Relaxed structures from a DFT study of a free-standing (111) film of 5 cation layers cut from polar orthorhombic (Pca21) HfO2; polar axis c, with 1 HF taken up on each face per 45 Å² cell

They can include metastable forms, forms that only their symmetry keeps from distorting, and reference structures, such as a clean host or a free molecule. Many lattices were held, and may come from another functional. Learned potentials proposed many of the starting structures, and made any amorphous part.

A film (2 F, 2 H, 20 Hf and 40 O atoms), relaxed in r2SCAN+rVV10:
64
Lattice="7.1084 0 0 3.5377 6.319 0 0 0 29.6" pbc="T T F"
F 6.354 4.757 7.01
H 5.114 5.804 7.225
O 4.468 6.303 7.776
O 8.749 5.754 8.015
O 3.474 2.446 8.081
O 6.878 2.427 8.481
Hf 5.103 1.367 8.809
Hf 1.749 1.627 8.823
Hf 7.108 4.556 8.824
Hf 3.309 4.856 9.004
O 3.277 0.239 9.473
O 8.86 3.64 9.543
O 5.171 4.335 9.569
O 6.503 0.22 10.005
O 4.637 1.991 10.721
O 1.564 1.466 10.838
O 7.16 4.572 11.1
O 3.345 4.462 11.471
Hf 3.436 0.446 11.614
Hf 5.34 3.688 11.669
Hf 8.744 3.358 11.822
Hf 7.106 0.288 11.962
O 6.882 2.299 12.418
O 5.36 5.73 12.467
O 5.143 0.058 12.587
O 2.893 2.05 12.87
O 5.064 3.488 13.724
O 8.217 4.017 13.692
O 7.151 0.238 14.092
Hf 6.956 2.481 14.591
O 3.329 0.123 14.694
Hf 8.841 5.697 14.726
Hf 3.521 2.26 14.845
Hf 5.174 5.34 14.776
O 5.356 1.445 15.389
O 3.303 4.27 15.388
O 1.552 2.062 15.521
O 6.428 4.033 15.836
O 8.639 5.496 16.747
O 4.627 5.97 16.656
O 3.566 2.232 17.021
Hf 1.742 1.335 17.604
O 6.874 2.096 17.634
Hf 3.384 4.452 17.559
Hf 5.144 1.065 17.822
Hf 7.016 4.248 17.837
O 6.844 6.25 18.336
O 8.868 3.417 18.375
O 5.082 4.007 18.498
O 9.976 6.032 18.821
O 1.573 1.144 19.613
O 4.569 1.673 19.671
O 7.103 4.259 20.032
Hf 8.638 2.923 20.539
Hf 3.361 0.08 20.556
O 3.205 4.046 20.624
Hf 5.236 3.387 20.739
Hf 10.441 6.253 20.777
O 6.866 1.997 21.206
O 5.187 5.454 21.262
O 8.598 6.008 21.489
O 2.659 1.647 21.835
H 3.333 2.064 22.41
F 4.772 2.969 22.59

A film (2 F, 2 H, 20 Hf and 40 O atoms), relaxed in r2SCAN+rVV10:
64
Lattice="7.1084 0 0 3.5377 6.319 0 0 0 29.5" pbc="T T F"
F 6.311 4.722 6.985
H 5.188 5.903 7.112
O 0.976 0.08 7.63
O 8.744 5.777 7.863
O 3.529 2.537 8.013
O 6.903 2.451 8.475
Hf 3.351 4.846 8.712
Hf 5.143 1.359 8.751
Hf 1.789 1.686 8.761
Hf 7.118 4.585 8.796
O 3.309 0.279 9.376
O 8.92 3.704 9.47
O 5.142 4.42 9.526
O 6.507 0.114 9.896
O 4.671 2.001 10.64
O 1.568 1.482 10.746
O 7.167 4.576 11.013
Hf 3.448 0.46 11.551
Hf 5.338 3.699 11.621
O 3.357 4.451 11.609
Hf 8.755 3.375 11.774
Hf 7.113 0.267 11.87
O 6.891 2.29 12.343
O 5.389 5.745 12.394
O 5.144 0.072 12.514
O 2.891 2.03 12.804
O 8.199 4.023 13.627
O 5.089 3.478 13.666
O 7.163 0.235 14.009
Hf 6.963 2.47 14.516
O 3.343 0.118 14.636
Hf 5.186 5.338 14.708
Hf 8.859 5.694 14.655
Hf 3.534 2.252 14.78
O 5.37 1.434 15.325
O 3.312 4.265 15.309
O 1.563 2.062 15.449
O 6.43 4.024 15.771
O 4.629 5.969 16.581
O 8.651 5.486 16.674
O 3.579 2.23 16.948
Hf 1.753 1.331 17.531
Hf 3.394 4.445 17.486
O 6.884 2.09 17.567
Hf 5.155 1.056 17.748
Hf 7.027 4.24 17.763
O 8.88 3.41 18.302
O 6.853 6.244 18.258
O 5.091 4.007 18.428
O 9.984 6.024 18.749
O 1.583 1.136 19.539
O 4.577 1.668 19.595
O 7.115 4.254 19.959
Hf 3.371 0.073 20.482
Hf 8.648 2.916 20.465
O 3.214 4.04 20.552
Hf 5.246 3.382 20.665
Hf 10.451 6.246 20.704
O 6.876 1.991 21.131
O 5.198 5.448 21.189
O 8.607 6.005 21.416
O 2.669 1.64 21.761
H 3.343 2.057 22.335
F 4.782 2.962 22.515

A film (2 F, 2 H, 20 Hf and 40 O atoms), relaxed in r2SCAN+rVV10:
64
Lattice="7.1084 0 0 3.5377 6.319 0 0 0 29.8" pbc="T T F"
F 6.304 4.711 6.983
H 5.178 5.89 7.109
O 0.965 0.067 7.628
O 8.732 5.768 7.866
O 3.516 2.524 8.013
O 6.891 2.439 8.473
Hf 3.34 4.834 8.712
Hf 5.13 1.349 8.755
Hf 1.776 1.674 8.76
Hf 7.103 4.573 8.798
O 3.296 0.268 9.38
O 8.907 3.693 9.469
O 5.129 4.407 9.528
O 6.5 0.103 9.896
O 4.66 1.99 10.646
O 1.557 1.474 10.746
O 7.155 4.561 11.019
Hf 3.435 0.449 11.554
Hf 5.324 3.689 11.637
O 3.342 4.438 11.611
Hf 8.743 3.361 11.772
Hf 7.105 0.255 11.866
O 6.879 2.276 12.348
O 5.375 5.737 12.388
O 5.134 0.056 12.515
O 2.879 2.018 12.81
O 8.193 4.003 13.632
O 5.076 3.477 13.68
O 7.152 0.217 14.009
Hf 6.959 2.452 14.519
O 3.339 0.097 14.619
Hf 8.849 5.683 14.632
Hf 5.175 5.342 14.738
Hf 3.501 2.226 14.794
O 5.36 1.42 15.33
O 3.292 4.252 15.317
O 1.543 2.032 15.468
O 6.418 4.002 15.782
O 4.627 5.972 16.606
O 8.623 5.493 16.666
O 3.571 2.181 16.957
Hf 3.379 4.424 17.454
O 6.848 2.069 17.61
Hf 5.138 1.016 17.702
Hf 1.721 1.35 17.67
Hf 7.063 4.212 17.744
O 8.878 3.418 18.162
O 6.782 6.198 18.292
O 5.081 3.945 18.437
O 10.023 5.996 18.741
O 4.541 1.582 19.552
O 1.571 1.247 19.72
O 7.119 4.171 19.938
Hf 5.219 3.331 20.424
Hf 3.345 0.011 20.467
O 3.238 3.934 20.563
Hf 10.443 6.226 20.686
Hf 8.582 3.003 20.966
O 6.64 1.943 21.194
O 5.179 5.35 21.198
O 8.608 5.864 21.338
O 2.871 1.528 21.858
H 3.007 1.511 22.808
F 8.335 3.42 22.817
